Relaxed point defects in PbCuBr3 (Cmcm)

Each is one defect in a periodic cell, named by the atoms that it adds and removes. Nearby atoms may have rearranged, and its site needn't be the most stable one. Unless it was free, the lattice is the bulk crystal's, which may come from another functional.

One interstitial H atom (Br30Cu10HPb10, charge +1), loosely relaxed in r2SCAN+rVV10:
51
Lattice="0 0 9.7517 -10.2682 -6.7561 0 10.2682 -6.7561 0" pbc="T T T"
H -0.77 -9.898 0.031
Br -0.095 -8.693 0.594
Br 4.158 -8.741 0.649
Br -2.07 -1.916 0.578
Br 2.081 -1.916 0.567
Br -4.116 -8.772 0.658
Br 2.022 -5.868 2.226
Pb 0.003 -3.296 2.275
Br 0.004 -12.504 2.378
Cu -4.013 -7.07 2.432
Cu -8.214 -7.048 2.447
Cu 8.219 -7.047 2.441
Br -6.121 -5.805 2.353
Br -1.972 -5.805 2.353
Br 6.137 -5.803 2.369
Pb 4.027 -3.41 2.419
Pb 2.207 -10.209 2.5
Cu 4.074 -7.096 2.546
Pb -4.022 -3.401 2.5
Pb -2.226 -10.191 2.724
Cu 0.091 -6.309 3.606
Br 0.04 -8.683 4.223
Br -2.003 -1.973 4.217
Br 2.032 -1.991 4.201
Br 4.143 -8.753 4.284
Br -4.174 -8.678 4.281
Br 2.155 -11.641 5.403
Br -2.104 -11.655 5.473
Br -4.074 -4.812 5.492
Br 4.082 -4.807 5.467
Br 0.014 -4.869 5.566
Pb 0.089 -10.187 6.897
Cu 4.102 -6.48 7.228
Br 0.043 -1.004 7.222
Br -6.143 -7.757 7.299
Br -2.054 -7.813 7.294
Br 2.068 -7.794 7.335
Br 6.187 -7.723 7.299
Cu -8.191 -6.452 7.346
Cu -4.075 -6.478 7.277
Pb -2.099 -3.379 7.339
Pb -4.123 -10.165 7.386
Cu -0.003 -6.55 7.409
Cu 8.276 -6.507 7.432
Pb 2.107 -3.392 7.359
Pb 4.151 -10.18 7.479
Br -1.965 -11.501 9.126
Br 2.009 -11.52 9.07
Br -4.062 -4.857 9.132
Br 4.109 -4.863 9.105
Br -0.007 -4.783 9.104

One interstitial H atom (Br30Cu10HPb10, charge -1), relaxed in r2SCAN+rVV10:
51
Lattice="0 0 9.7517 -10.2682 -6.7561 0 10.2682 -6.7561 0" pbc="T T T"
H 1.659 -7.237 0.025
Br -0.298 -8.919 0.616
Br -4.103 -8.79 0.656
Br 4.415 -8.727 0.665
Br 2.162 -2.03 0.7
Br -1.92 -1.92 0.662
Cu 2.729 -7.085 1.172
Cu 0.321 -7.178 2.195
Pb 2.115 -9.973 2.341
Cu -3.943 -7.019 2.345
Br 0.139 -12.526 2.381
Cu -8.064 -7.07 2.397
Cu 8.272 -6.92 2.428
Br 6.119 -5.859 2.415
Br -1.842 -5.83 2.394
Br -6.044 -5.745 2.393
Pb -2.129 -10.331 2.51
Pb 0.075 -3.335 2.493
Pb -4.003 -3.368 2.563
Pb 4.241 -3.429 2.635
Br 2.135 -5.77 3.032
Br -0.034 -8.774 4.175
Br 4.229 -8.78 4.219
Br -4.04 -8.612 4.26
Br 2.134 -1.896 4.313
Br -1.93 -1.843 4.258
Br -2.005 -11.592 5.491
Br 2.103 -11.588 5.454
Br -3.974 -4.838 5.511
Br 4.298 -4.756 5.534
Br -0.071 -4.698 5.53
Br 2.094 -7.69 6.759
Pb 4.231 -10.029 7.053
Pb 2.168 -3.434 7.12
Pb 0.076 -10.136 7.2
Br -1.953 -7.728 7.31
Br 6.19 -7.707 7.295
Cu 8.319 -6.565 7.259
Cu 0.091 -6.396 7.326
Pb -4.048 -10.197 7.369
Br -6.069 -7.721 7.394
Cu -8.063 -6.355 7.373
Cu -4.007 -6.447 7.408
Pb -2.079 -3.188 7.428
Br 0.165 -0.951 7.39
Cu 2.246 -6.227 8.686
Br -2.002 -11.663 9.067
Br 2.154 -11.383 9.081
Br -4.038 -4.742 9.117
Br 0.039 -4.731 9.14
Br 4.137 -4.843 9.163

One interstitial H atom (Br30Cu10HPb10, charge -3), loosely relaxed in r2SCAN+rVV10:
51
Lattice="0 0 9.7517 -10.2682 -6.7561 0 10.2682 -6.7561 0" pbc="T T T"
Br -0.357 -9.08 0.371
Br 4.425 -8.587 0.536
Br -3.99 -8.747 0.593
Br -2.041 -1.905 0.648
Br 2.149 -1.9 0.678
Cu 2.407 -7.314 1.195
Br 0.031 -12.596 2.379
Pb 2.08 -9.604 2.437
Cu -3.788 -7.04 2.375
Cu 8.169 -6.959 2.439
Cu -8.084 -6.945 2.434
Br -5.923 -5.896 2.39
Br -1.652 -5.931 2.385
Pb -4.155 -3.389 2.392
Pb -2.077 -10.36 2.45
Cu 0.419 -7.436 2.492
Br 6.08 -5.764 2.455
Pb 0.077 -3.308 2.471
Br 2.309 -5.31 2.729
Pb 4.198 -3.112 2.677
Br 4.367 -8.697 4.235
Br -2.013 -1.935 4.275
Br -0.234 -8.92 4.379
Br -3.863 -8.58 4.361
Br 2.034 -1.78 4.371
Br 2.137 -11.609 5.395
Br -3.984 -4.912 5.449
Br -2.065 -11.721 5.497
Br 4.289 -4.661 5.537
Br 0.057 -4.815 5.581
Br 2.098 -7.829 6.763
Pb 4.174 -10.13 6.996
Cu 8.259 -6.719 7.199
Pb 2.156 -3.465 7.224
Pb -3.998 -10.122 7.288
Br 6.117 -7.768 7.253
Br -1.858 -7.612 7.311
Cu -8.111 -6.296 7.314
Pb -2.115 -3.238 7.257
Br -6.101 -7.715 7.384
Cu -3.993 -6.533 7.364
Br 0.156 -0.959 7.431
Pb 0.008 -10.333 7.451
Cu 0.275 -6.405 7.718
Cu 2.619 -6.445 8.678
Br -2.154 -11.831 9.049
Br 2.237 -11.471 9.141
Br -4.016 -4.779 9.074
Br 4.23 -4.758 9.102
Br -0.085 -4.487 9.149
H 1.496 -6.856 9.7

One interstitial H atom (Br30Cu10HPb10, charge -2, atomic moments summing to 0.6 μB), relaxed in r2SCAN+rVV10:
51
Lattice="0 0 9.7517 -10.2682 -6.7561 0 10.2682 -6.7561 0" pbc="T T T"
H 1.543 -6.933 0.086
Br -0.397 -8.943 0.481
Br -4.081 -8.79 0.633
Br 4.524 -8.651 0.56
Br 2.177 -1.975 0.706
Br -1.96 -1.911 0.652
Cu 2.604 -7.333 1.195
Cu 0.337 -7.281 2.223
Cu -3.925 -7.028 2.344
Br 0.064 -12.561 2.389
Pb 2.086 -9.694 2.405
Cu -8.107 -7.007 2.429
Cu 8.225 -6.949 2.438
Br -1.79 -5.866 2.383
Br -6.006 -5.805 2.395
Pb -2.108 -10.358 2.478
Br 6.089 -5.84 2.465
Pb -4.051 -3.415 2.46
Pb 0.088 -3.299 2.5
Pb 4.224 -3.378 2.67
Br 2.162 -5.58 2.896
Br -0.13 -8.757 4.216
Br 4.315 -8.754 4.227
Br -3.975 -8.616 4.297
Br -1.974 -1.893 4.279
Br 2.119 -1.849 4.349
Br -1.999 -11.613 5.503
Br 2.092 -11.569 5.451
Br -3.971 -4.886 5.481
Br -0.008 -4.747 5.57
Br 4.284 -4.722 5.556
Br 2.1 -7.784 6.745
Pb 4.23 -10.104 7.024
Br 6.149 -7.725 7.238
Cu 8.268 -6.62 7.214
Pb 2.153 -3.43 7.203
Pb -4.025 -10.143 7.326
Br -1.881 -7.677 7.256
Pb -2.09 -3.199 7.337
Pb 0.053 -10.222 7.379
Br -6.104 -7.705 7.395
Cu -3.99 -6.533 7.368
Cu -8.095 -6.293 7.362
Br 0.156 -0.938 7.411
Cu 0.24 -6.385 7.517
Cu 2.534 -6.474 8.684
Br -2.08 -11.745 9.063
Br 2.193 -11.394 9.137
Br -4.006 -4.787 9.074
Br 4.173 -4.803 9.123
Br -0.031 -4.602 9.129

One interstitial H atom (Br30Cu10HPb10, atomic moments summing to 0.9 μB), loosely relaxed in r2SCAN+rVV10:
51
Lattice="0 0 9.7517 -10.2682 -6.7561 0 10.2682 -6.7561 0" pbc="T T T"
Br -0.167 -9.002 0.516
Br -4.059 -8.796 0.644
Br 4.267 -8.801 0.605
H 1.636 -6.996 0.557
Br -1.99 -1.93 0.629
Br 2.16 -1.979 0.667
Cu 3.154 -6.802 1.199
Cu 0.573 -7.137 1.868
Cu -3.846 -7.032 2.344
Br -1.775 -5.826 2.338
Br 0.075 -12.568 2.385
Cu -8.092 -7.032 2.388
Cu 8.189 -6.96 2.372
Br -5.996 -5.819 2.403
Pb 0.049 -3.258 2.431
Pb -2.098 -10.276 2.535
Pb 2.174 -10.198 2.546
Br 6.102 -5.792 2.476
Pb -4.009 -3.384 2.545
Pb 4.243 -3.33 2.553
Br 2.159 -5.639 3.042
Br 0.103 -8.601 3.989
Br 4.196 -8.762 4.216
Br -1.982 -1.852 4.243
Br -4.007 -8.635 4.264
Br 2.127 -1.875 4.304
Br 2.088 -11.589 5.43
Br -1.978 -11.564 5.477
Br -3.976 -4.852 5.464
Br -0.052 -4.692 5.522
Br 4.251 -4.792 5.6
Pb 4.222 -10.079 7.061
Br 2.02 -7.803 7.089
Pb 2.162 -3.326 7.058
Cu 8.25 -6.575 7.221
Pb -4.007 -10.224 7.271
Br -6.027 -7.757 7.345
Br -1.955 -7.795 7.26
Br 6.131 -7.712 7.279
Cu -8.048 -6.444 7.297
Cu -0.01 -6.365 7.26
Pb -2.138 -3.166 7.299
Pb 0.093 -10.287 7.445
Cu -3.964 -6.46 7.392
Br 0.119 -0.936 7.353
Cu 1.914 -6.192 8.868
Br -2.063 -11.729 9.094
Br 2.214 -11.567 9.086
Br -4.042 -4.743 9.076
Br -0.007 -4.682 9.133
Br 4.009 -4.954 9.263
